Relaxed structures: I-42d AgInSe2(101) on P3121 BaZnO2(10-10)

2 cells of AgInSe2(101) on 2 of BaZnO2(10-10), with [010] along [1-210]; the film is strained by +0.9% and −4.3% in the plane and +2.5% along its normal. The learned potential PET-MAD placed the film on the substrate, for up to three pairs of terminations. DFT then relaxed up to 6 Å on each side of the interface, with the rest of the substrate held and the rest of the film rigid, and the same atoms of each slab alone.

The interface (20 Ag, 24 Ba, 20 In, 48 O, 40 Se and 24 Zn atoms), relaxed in r2SCAN+rVV10:
176
Lattice="5.8628 0 0 0 13.4023 0 0 0 60.48" pbc="T T F"
Ba 0.861 4.152 6.645
Ba 0.861 10.853 6.645
O 4.23 4.737 6.684
O 4.23 11.438 6.684
O 5.412 1.936 7.344
O 5.412 8.637 7.344
Zn 1.092 1.004 7.613
Zn 1.092 7.705 7.613
Zn 4.059 3.288 7.917
Zn 4.059 9.989 7.917
O 2.418 2.29 8.101
O 2.418 8.991 8.101
Ba 3.96 6.571 8.312
Ba 3.96 13.272 8.312
O 1.3 6.035 8.423
O 1.3 12.736 8.423
O 4.948 4.135 9.559
O 4.948 10.836 9.559
Zn 0.445 5.524 10.112
Zn 0.445 12.225 10.112
Ba 0.842 2.341 10.251
Ba 0.842 9.042 10.251
O 5.129 0.277 10.805
O 5.129 6.978 10.805
O 1.328 4.746 11.658
O 1.328 11.447 11.658
Ba 3.945 4.467 11.9
Ba 3.945 11.169 11.9
Zn 4.147 1.117 12.25
Zn 4.147 7.818 12.25
O 2.423 1.955 12.29
O 2.423 8.656 12.29
O 5.354 2.512 13.076
Zn 1.215 3.351 13.117
O 5.354 9.213 13.076
Zn 1.215 10.052 13.117
Ba 1.014 0 13.466
Ba 1.014 6.701 13.466
O 4.259 6.423 13.709
O 4.259 13.124 13.709
O 2.112 4.189 14.59
O 2.112 10.89 14.59
Ba 3.836 2.234 15.222
Zn 3.432 5.584 15.222
Ba 3.836 8.935 15.222
Zn 3.432 12.286 15.222
O 2.112 0.278 15.854
O 2.112 6.979 15.854
O 4.259 4.746 16.735
O 4.259 11.447 16.735
Ba 1.014 4.467 16.978
Ba 1.014 11.169 16.978
Zn 1.215 1.117 17.327
Zn 1.215 7.818 17.327
O 5.354 1.955 17.367
O 5.354 8.656 17.367
O 2.423 2.512 18.154
Zn 4.147 3.351 18.194
O 2.423 9.213 18.154
Zn 4.147 10.052 18.194
Ba 3.945 0 18.544
Ba 3.945 6.701 18.544
O 1.328 6.423 18.786
O 1.328 13.124 18.786
O 5.044 4.189 19.667
O 5.044 10.89 19.667
Ba 0.904 2.234 20.299
Zn 0.501 5.584 20.299
Ba 0.904 8.935 20.299
Zn 0.501 12.286 20.299
O 5.062 6.976 20.944
O 5.066 0.262 21.002
O 1.312 4.737 21.825
O 1.332 11.413 21.775
Ba 3.986 4.504 22.103
Ba 3.947 11.19 22.097
Zn 4.151 1.137 22.438
O 2.434 1.928 22.421
Zn 4.184 7.84 22.412
O 2.418 8.574 22.41
Zn 1.251 10.007 23.232
O 5.426 2.513 23.256
Zn 1.3 3.341 23.304
O 5.374 9.244 23.255
Ba 0.95 13.399 23.535
Ba 1.066 6.655 23.641
O 4.349 6.531 23.91
O 4.245 13.21 23.996
O 2.558 4.16 24.528
O 2.44 10.791 24.477
Zn 3.162 12.315 25.34
Ba 3.93 2.225 25.392
Zn 3.524 5.6 25.389
Ba 3.925 8.955 25.404
O 1.995 0.452 25.866
O 2.322 7.014 26.024
Se 5.424 4.893 26.955
Se 3.475 11.498 27.723
In 1.33 6.705 27.758
In 2.102 0.318 27.902
Se 5.782 8.829 28.299
Se 2.325 2.798 28.496
In 4.259 4.305 29.22
In 1.449 10.683 29.198
Se 0.045 12.925 29.339
Se 2.854 6.408 29.828
Ag 4.399 8.476 30.536
Ag 1.177 1.361 30.774
Se 5.81 3.667 31.194
Se 2.971 10.552 31.301
Ag 4.754 12.719 31.746
Ag 1.448 5.707 31.908
Se 2.926 1.073 32.644
Se 5.858 7.775 32.644
In 4.406 3.105 33.278
In 1.474 9.806 33.278
Se 2.932 5.118 33.989
Se 0.001 11.819 33.989
In 1.475 0.429 34.701
In 4.406 7.131 34.701
Se -0.001 2.464 35.333
Se 2.931 9.165 35.333
Ag 1.485 4.49 36.095
Ag 4.416 11.191 36.095
Se 5.858 6.55 36.777
Se 2.927 13.251 36.777
Ag 4.423 1.907 37.456
Ag 1.492 8.608 37.456
Se 2.926 3.928 38.217
Se 5.858 10.63 38.217
In 4.406 5.96 38.851
In 1.474 12.661 38.851
Se 0.001 1.272 39.562
Se 2.932 7.973 39.562
In 1.475 3.284 40.274
In 4.406 9.986 40.274
Se -0.001 5.318 40.906
Se 2.931 12.02 40.906
Ag 4.416 0.644 41.668
Ag 1.485 7.345 41.668
Se 2.927 2.703 42.35
Se 5.858 9.405 42.35
Ag 4.423 4.762 43.029
Ag 1.492 11.463 43.029
Se 5.858 0.082 43.79
Se 2.926 6.783 43.79
In 1.474 2.113 44.424
In 4.406 8.815 44.424
Se 0.001 4.127 45.135
Se 2.932 10.828 45.135
In 1.475 6.139 45.847
In 4.406 12.841 45.847
Se 2.931 1.472 46.479
Se -0.001 8.173 46.479
Ag 4.416 3.499 47.241
Ag 1.485 10.2 47.241
Se 2.927 5.558 47.923
Se 5.858 12.259 47.923
Ag 1.492 0.916 48.602
Ag 4.423 7.617 48.602
Se 5.848 2.926 49.374
Se 2.917 9.627 49.374
In 1.497 4.927 49.994
In 4.428 11.628 49.994
Se 2.99 0.299 50.659
Se 0.059 7 50.659
In 4.489 2.278 51.517
In 1.558 8.979 51.517
Se 3.096 4.477 52.005
Se 0.165 11.178 52.005
Ag 1.161 0.294 52.445
Ag 4.093 6.995 52.445
Ag 1.33 3.133 53.108
Ag 4.261 9.834 53.108
Se 5.373 1.635 53.84
Se 2.442 8.336 53.84

The strained slab of I-42d AgInSe2(101) alone (20 Ag, 20 In and 40 Se atoms), relaxed in r2SCAN+rVV10:
80
Lattice="5.8628 0 0 0 13.4023 0 0 0 40.32" pbc="T T F"
Se 0.172 4.976 6.856
Se 3.104 11.678 6.856
Se 2.874 2.445 7.733
Se 5.806 9.146 7.733
In 4.027 0.213 8.148
In 1.095 6.914 8.148
In 4.401 4.297 8.706
In 1.469 10.998 8.706
Se 3.13 6.427 9.606
Se 0.199 13.128 9.606
Ag 1.812 1.837 10.029
Ag 4.743 8.538 10.029
Se 5.852 3.643 10.799
Se 2.921 10.344 10.799
Ag 1.452 5.691 11.502
Ag 4.383 12.393 11.502
Se 2.957 1.079 12.268
Se 0.025 7.78 12.268
In 4.436 3.111 12.901
In 1.505 9.812 12.901
Se 2.963 5.124 13.612
Se 0.031 11.825 13.612
In 1.505 0.435 14.325
In 4.437 7.136 14.325
Se 0.03 2.469 14.957
Se 2.961 9.171 14.957
Ag 1.515 4.496 15.719
Ag 4.446 11.197 15.719
Se 0.026 6.555 16.401
Se 2.958 13.257 16.401
Ag 4.454 1.913 17.079
Ag 1.523 8.614 17.079
Se 2.957 3.934 17.841
Se 0.025 10.635 17.841
In 4.436 5.965 18.474
In 1.505 12.667 18.474
Se 0.031 1.277 19.186
Se 2.963 7.979 19.186
In 1.505 3.29 19.898
In 4.437 9.991 19.898
Se 0.03 5.324 20.53
Se 2.961 12.025 20.53
Ag 4.446 0.65 21.292
Ag 1.515 7.351 21.292
Se 2.958 2.709 21.974
Se 0.026 9.41 21.974
Ag 4.454 4.768 22.652
Ag 1.523 11.469 22.652
Se 0.025 0.088 23.414
Se 2.957 6.789 23.414
In 1.505 2.119 24.047
In 4.436 8.82 24.047
Se 0.031 4.132 24.759
Se 2.963 10.833 24.759
In 1.505 6.145 25.471
In 4.437 12.846 25.471
Se 2.961 1.478 26.103
Se 0.03 8.179 26.103
Ag 4.446 3.505 26.865
Ag 1.515 10.206 26.865
Se 2.958 5.564 27.547
Se 0.026 12.265 27.547
Ag 1.523 0.921 28.226
Ag 4.454 7.623 28.226
Se 0.016 2.931 28.997
Se 2.947 9.632 28.997
In 1.528 4.932 29.617
In 4.459 11.634 29.617
Se 3.021 0.305 30.282
Se 0.09 7.006 30.282
In 4.52 2.283 31.141
In 1.588 8.985 31.141
Se 3.127 4.483 31.628
Se 0.195 11.184 31.628
Ag 1.192 0.299 32.069
Ag 4.123 7.001 32.069
Ag 1.36 3.139 32.732
Ag 4.292 9.84 32.732
Se 5.403 1.64 33.464
Se 2.472 8.342 33.464

The interface (20 Ag, 24 Ba, 20 In, 48 O, 40 Se and 24 Zn atoms), relaxed in r2SCAN+rVV10:
176
Lattice="5.8628 0 0 0 13.4023 0 0 0 61.44" pbc="T T F"
Ba 0.974 6.277 6.891
Ba 0.974 12.978 6.891
O 4.53 0.009 7.374
O 4.53 6.71 7.374
O 2.1 4.282 7.875
O 2.1 10.984 7.875
Ba 3.741 2.219 8.517
Zn 3.482 5.579 8.475
Ba 3.741 8.92 8.517
Zn 3.482 12.28 8.475
O 2.033 0.324 9.093
O 2.033 7.025 9.093
O 4.239 4.763 10.057
O 4.239 11.465 10.057
Ba 1.034 4.463 10.274
Ba 1.034 11.164 10.274
Zn 1.183 1.115 10.614
O 5.344 1.979 10.638
Zn 1.183 7.816 10.614
O 5.344 8.681 10.638
O 2.438 2.486 11.411
O 2.438 9.187 11.411
Zn 4.152 3.363 11.474
Zn 4.152 10.064 11.474
Ba 3.942 0.011 11.834
Ba 3.942 6.713 11.834
O 1.313 6.441 12.083
O 1.313 13.142 12.083
O 5.044 4.189 12.956
O 5.044 10.89 12.956
Ba 0.904 2.234 13.589
Zn 0.501 5.584 13.589
Ba 0.904 8.935 13.589
Zn 0.501 12.286 13.589
O 5.044 0.278 14.221
O 5.044 6.979 14.221
O 1.328 4.746 15.102
O 1.328 11.447 15.102
Ba 3.945 4.467 15.344
Ba 3.945 11.169 15.344
Zn 4.147 1.117 15.694
O 2.423 1.955 15.734
Zn 4.147 7.818 15.694
O 2.423 8.656 15.734
O 5.354 2.512 16.52
O 5.354 9.213 16.52
Zn 1.215 3.351 16.561
Zn 1.215 10.052 16.561
Ba 1.014 0 16.91
Ba 1.014 6.701 16.91
O 4.259 6.423 17.153
O 4.259 13.124 17.153
O 2.112 4.189 18.034
O 2.112 10.89 18.034
Ba 3.836 2.234 18.666
Zn 3.432 5.584 18.666
Ba 3.836 8.935 18.666
Zn 3.432 12.286 18.666
O 2.112 0.278 19.298
O 2.112 6.979 19.298
O 4.259 4.746 20.179
O 4.259 11.447 20.179
Ba 1.014 4.467 20.422
Ba 1.014 11.169 20.422
Zn 1.215 1.117 20.771
O 5.354 1.955 20.811
Zn 1.215 7.818 20.771
O 5.354 8.656 20.811
O 2.451 9.201 21.541
O 2.433 2.517 21.554
Zn 4.151 3.347 21.637
Zn 4.156 10.059 21.657
Ba 3.918 6.707 21.951
Ba 3.969 13.365 22.013
O 1.322 13.169 22.23
O 1.257 6.442 22.256
O 5.027 4.169 23.122
O 5.107 10.918 23.082
Ba 0.945 2.2 23.675
Ba 0.891 8.897 23.706
Zn 0.429 5.624 23.781
Zn 0.633 12.248 23.757
O 4.802 6.93 24.399
O 5.087 0.194 24.471
O 1.76 11.19 24.856
O 1.309 4.716 25.186
Ba 3.916 4.591 25.444
O 2.63 2.262 25.604
Ba 4.155 11.352 25.604
Zn 4.2 1.323 25.664
Zn 4.546 7.896 26.025
O 5.639 9.405 26.046
Zn 1.284 3.375 26.517
Zn 1.371 10.221 26.509
O 5.469 2.365 26.748
O 2.817 8.947 26.716
Se 1.739 12.801 27.773
Se 4.488 6.358 28.072
In 0.283 1.467 28.498
In 3.271 8.57 28.697
Se 1.825 3.63 28.963
Se 4.803 10.597 29.112
In 0.436 5.692 29.789
In 3.14 12.377 29.913
Se 4.569 1.086 30.478
Se 1.686 7.828 30.581
Ag 3.194 3.201 31.267
Ag 0.201 9.899 31.262
Se 4.793 5.171 31.876
Se 1.716 11.908 32.007
Ag 0.181 0.589 32.571
Ag 3.238 7.174 32.601
Se 1.765 2.534 33.371
Se 4.697 9.235 33.371
In 0.286 4.565 34.004
In 3.217 11.267 34.004
Se 1.759 6.578 34.716
Se 4.691 13.28 34.716
In 3.217 1.89 35.428
In 0.285 8.591 35.428
Se 4.692 3.924 36.06
Se 1.761 10.625 36.06
Ag 3.207 5.951 36.822
Ag 0.276 12.652 36.822
Se 1.764 1.309 37.504
Se 4.696 8.01 37.504
Ag 0.268 3.368 38.182
Ag 3.199 10.069 38.182
Se 1.765 5.389 38.944
Se 4.697 12.09 38.944
In 3.217 0.719 39.578
In 0.286 7.42 39.578
Se 4.691 2.732 40.289
Se 1.759 9.433 40.289
In 3.217 4.745 41.001
In 0.285 11.446 41.001
Se 1.761 0.078 41.633
Se 4.692 6.779 41.633
Ag 0.276 2.105 42.395
Ag 3.207 8.806 42.395
Se 1.764 4.164 43.077
Se 4.696 10.865 43.077
Ag 0.268 6.223 43.756
Ag 3.199 12.924 43.756
Se 4.697 1.543 44.517
Se 1.765 8.244 44.517
In 3.217 3.574 45.151
In 0.286 10.275 45.151
Se 4.691 5.587 45.862
Se 1.759 12.288 45.862
In 0.285 0.899 46.574
In 3.217 7.6 46.574
Se 1.761 2.933 47.206
Se 4.692 9.634 47.206
Ag 0.276 4.96 47.968
Ag 3.207 11.661 47.968
Se 4.696 0.318 48.65
Se 1.764 7.019 48.65
Ag 3.199 2.376 49.329
Ag 0.268 9.077 49.329
Se 4.706 4.386 50.1
Se 1.775 11.087 50.1
In 3.194 6.387 50.721
In 0.263 13.088 50.721
Se 1.701 1.76 51.386
Se 4.632 8.461 51.386
In 0.202 3.738 52.244
In 3.134 10.439 52.244
Se 1.595 5.938 52.732
Se 4.527 12.639 52.732
Ag 3.53 1.754 53.172
Ag 0.599 8.455 53.172
Ag 3.361 4.593 53.835
Ag 0.43 11.294 53.835
Se 5.181 3.095 54.567
Se 2.25 9.796 54.567

The interface (20 Ag, 24 Ba, 20 In, 48 O, 40 Se and 24 Zn atoms), relaxed in r2SCAN+rVV10:
176
Lattice="5.8628 0 0 0 13.4023 0 0 0 60.48" pbc="T T F"
Ba 0.974 6.277 6.532
Ba 0.974 12.978 6.532
O 4.53 0.009 7.016
O 4.53 6.71 7.016
O 2.1 4.282 7.516
O 2.1 10.984 7.516
Zn 3.482 5.579 8.117
Zn 3.482 12.28 8.117
Ba 3.741 2.219 8.159
Ba 3.741 8.92 8.159
O 2.033 0.324 8.735
O 2.033 7.025 8.735
O 4.239 4.763 9.698
O 4.239 11.465 9.698
Ba 1.034 4.463 9.916
Ba 1.034 11.164 9.916
Zn 1.183 1.115 10.256
O 5.344 1.979 10.28
Zn 1.183 7.816 10.256
O 5.344 8.681 10.28
O 2.438 2.486 11.053
Zn 4.152 3.363 11.115
O 2.438 9.187 11.053
Zn 4.152 10.064 11.115
Ba 3.942 0.011 11.475
Ba 3.942 6.713 11.475
O 1.313 6.441 11.725
O 1.313 13.142 11.725
O 5.044 4.189 12.598
O 5.044 10.89 12.598
Ba 0.904 2.234 13.23
Zn 0.501 5.584 13.23
Ba 0.904 8.935 13.23
Zn 0.501 12.286 13.23
O 5.044 0.278 13.862
O 5.044 6.979 13.862
O 1.328 4.746 14.744
O 1.328 11.447 14.744
Ba 3.945 4.467 14.986
Ba 3.945 11.169 14.986
Zn 4.147 1.117 15.335
Zn 4.147 7.818 15.335
O 2.423 1.955 15.376
O 2.423 8.656 15.376
O 5.354 2.512 16.162
Zn 1.215 3.351 16.203
O 5.354 9.213 16.162
Zn 1.215 10.052 16.203
Ba 1.014 0 16.552
Ba 1.014 6.701 16.552
O 4.259 6.423 16.794
O 4.259 13.124 16.794
O 2.112 4.189 17.675
O 2.112 10.89 17.675
Ba 3.836 2.234 18.308
Zn 3.432 5.584 18.308
Ba 3.836 8.935 18.308
Zn 3.432 12.286 18.308
O 2.112 0.278 18.94
O 2.112 6.979 18.94
O 4.259 4.746 19.821
O 4.259 11.447 19.821
Ba 1.014 4.467 20.063
Ba 1.014 11.169 20.063
Zn 1.215 1.117 20.412
Zn 1.215 7.818 20.412
O 5.354 1.955 20.453
O 5.354 8.656 20.453
O 2.422 2.504 21.217
O 2.457 9.21 21.195
Zn 4.135 3.352 21.292
Zn 4.177 10.048 21.298
Ba 3.957 6.693 21.616
Ba 3.942 13.386 21.599
O 1.302 6.442 21.872
O 1.296 13.155 21.874
O 5.148 10.871 22.728
O 4.967 4.215 22.782
Ba 0.856 2.204 23.373
Zn 0.517 5.566 23.393
Ba 1.035 8.896 23.376
Zn 0.587 12.293 23.403
O 4.889 0.207 24.035
O 5.035 6.929 24.059
O 1.493 4.497 24.598
O 1.501 11.437 24.805
Ba 4.168 11.285 25.141
Ba 3.894 4.755 25.165
Zn 4.074 1.328 25.279
O 2.73 8.888 25.321
Zn 4.37 8.088 25.374
O 2.325 1.996 25.657
O 5.173 2.683 25.996
Zn 1.087 3.425 26.197
O 5.67 9.243 26.238
Zn 1.508 10.102 26.223
Ag 2.104 0.394 27.075
Ag 0.339 7.389 27.225
Se 0.306 4.975 27.89
Se 2.723 11.538 28.021
Ag 4.324 2.662 28.107
Ag 1.827 9.21 28.934
Se 3.367 7.21 29.022
Se 0.093 0.703 29.057
In 4.495 12.093 29.814
In 1.788 5.337 29.931
Se 3.19 3.21 30.39
Se 0.062 10.063 30.579
In 1.566 1.289 31.127
In 4.571 7.96 31.198
Se 0.216 5.966 31.885
Se 3.073 12.718 31.889
Ag 4.581 3.933 32.589
Ag 1.649 10.634 32.589
Se 0.207 1.874 33.271
Se 3.138 8.575 33.271
Ag 1.642 6.517 33.95
Ag 4.573 13.218 33.95
Se 3.139 4.495 34.711
Se 0.207 11.196 34.711
In 1.66 2.464 35.345
In 4.591 9.165 35.345
Se 3.133 0.451 36.056
Se 0.202 7.152 36.056
In 4.59 5.139 36.769
In 1.659 11.84 36.769
Se 0.203 3.105 37.4
Se 3.134 9.806 37.4
Ag 4.581 1.078 38.162
Ag 1.649 7.779 38.162
Se 3.138 5.72 38.844
Se 0.207 12.421 38.844
Ag 1.642 3.662 39.523
Ag 4.573 10.363 39.523
Se 3.139 1.64 40.285
Se 0.207 8.341 40.285
In 4.591 6.31 40.918
In 1.66 13.011 40.918
Se 0.202 4.297 41.629
Se 3.133 10.998 41.629
In 4.59 2.284 42.342
In 1.659 8.986 42.342
Se 0.203 0.25 42.973
Se 3.134 6.951 42.973
Ag 1.649 4.925 43.735
Ag 4.581 11.626 43.735
Se 3.138 2.865 44.417
Se 0.207 9.566 44.417
Ag 1.642 0.807 45.096
Ag 4.573 7.508 45.096
Se 0.207 5.487 45.858
Se 3.139 12.188 45.858
In 4.591 3.455 46.491
In 1.66 10.156 46.491
Se 0.202 1.442 47.202
Se 3.133 8.143 47.202
In 1.659 6.13 47.915
In 4.59 12.832 47.915
Se 3.134 4.096 48.546
Se 0.203 10.798 48.546
Ag 1.711 2.012 49.316
Ag 4.643 8.713 49.316
Se 0.244 6.66 50.017
Se 3.175 13.361 50.017
Ag 4.281 4.853 50.784
Ag 1.349 11.555 50.784
Se 0.032 2.742 51.213
Se 2.963 9.443 51.213
In 4.627 0.606 52.112
In 1.695 7.307 52.112
In 2.072 3.227 52.663
In 5.003 9.929 52.663
Se 3.226 5.46 53.083
Se 0.294 12.161 53.083
Se 2.997 1.294 53.961
Se 0.066 7.995 53.961

The strained slab of I-42d AgInSe2(101) alone (20 Ag, 20 In and 40 Se atoms), relaxed in r2SCAN+rVV10:
80
Lattice="5.8628 0 0 0 13.4023 0 0 0 40.32" pbc="T T F"
Se 0.687 4.663 6.854
Se 3.617 11.363 6.856
Ag 4.727 6.163 7.588
Ag 1.795 12.865 7.592
Ag 4.892 3.331 8.256
Ag 1.961 10.03 8.256
Se 0.027 0.806 8.697
Se 2.96 7.505 8.694
In 1.571 5.304 9.178
In 4.502 12.005 9.179
Se 3.065 3.327 10.043
Se 0.135 10.029 10.042
In 1.634 1.248 10.703
In 4.566 7.949 10.703
Se 0.212 5.947 11.322
Se 3.143 12.648 11.322
Ag 4.576 3.929 12.094
Ag 1.645 10.63 12.094
Se 0.202 1.87 12.776
Se 3.134 8.571 12.776
Ag 1.637 6.512 13.455
Ag 4.569 13.214 13.455
Se 3.135 4.491 14.216
Se 0.203 11.192 14.216
In 1.655 2.46 14.85
In 4.587 9.161 14.85
Se 3.129 0.447 15.561
Se 0.197 7.148 15.561
In 4.586 5.135 16.274
In 1.655 11.836 16.274
Se 0.199 3.101 16.905
Se 3.13 9.802 16.905
Ag 4.576 1.074 17.668
Ag 1.645 7.775 17.668
Se 3.134 5.716 18.349
Se 0.202 12.417 18.349
Ag 1.637 3.657 19.028
Ag 4.569 10.359 19.028
Se 3.135 1.636 19.79
Se 0.203 8.337 19.79
In 4.587 6.306 20.423
In 1.655 13.007 20.423
Se 0.197 4.293 21.134
Se 3.129 10.994 21.134
In 4.586 2.28 21.847
In 1.655 8.981 21.847
Se 0.199 0.246 22.478
Se 3.13 6.947 22.478
Ag 1.645 4.92 23.241
Ag 4.576 11.622 23.241
Se 3.134 2.861 23.922
Se 0.202 9.562 23.922
Ag 1.637 0.803 24.601
Ag 4.569 7.504 24.601
Se 0.203 5.482 25.363
Se 3.135 12.184 25.363
In 4.587 3.451 25.996
In 1.655 10.152 25.996
Se 0.197 1.438 26.707
Se 3.129 8.139 26.707
In 1.655 6.126 27.42
In 4.586 12.828 27.42
Se 3.13 4.092 28.051
Se 0.199 10.793 28.051
Ag 1.707 2.008 28.821
Ag 4.638 8.709 28.821
Se 0.239 6.656 29.522
Se 3.171 13.357 29.522
Ag 4.276 4.849 30.289
Ag 1.345 11.551 30.289
Se 0.028 2.738 30.718
Se 2.959 9.439 30.718
In 4.622 0.602 31.617
In 1.691 7.303 31.617
In 2.067 3.223 32.168
In 4.999 9.924 32.168
Se 3.221 5.456 32.588
Se 0.29 12.157 32.588
Se 2.993 1.29 33.466
Se 0.061 7.991 33.466
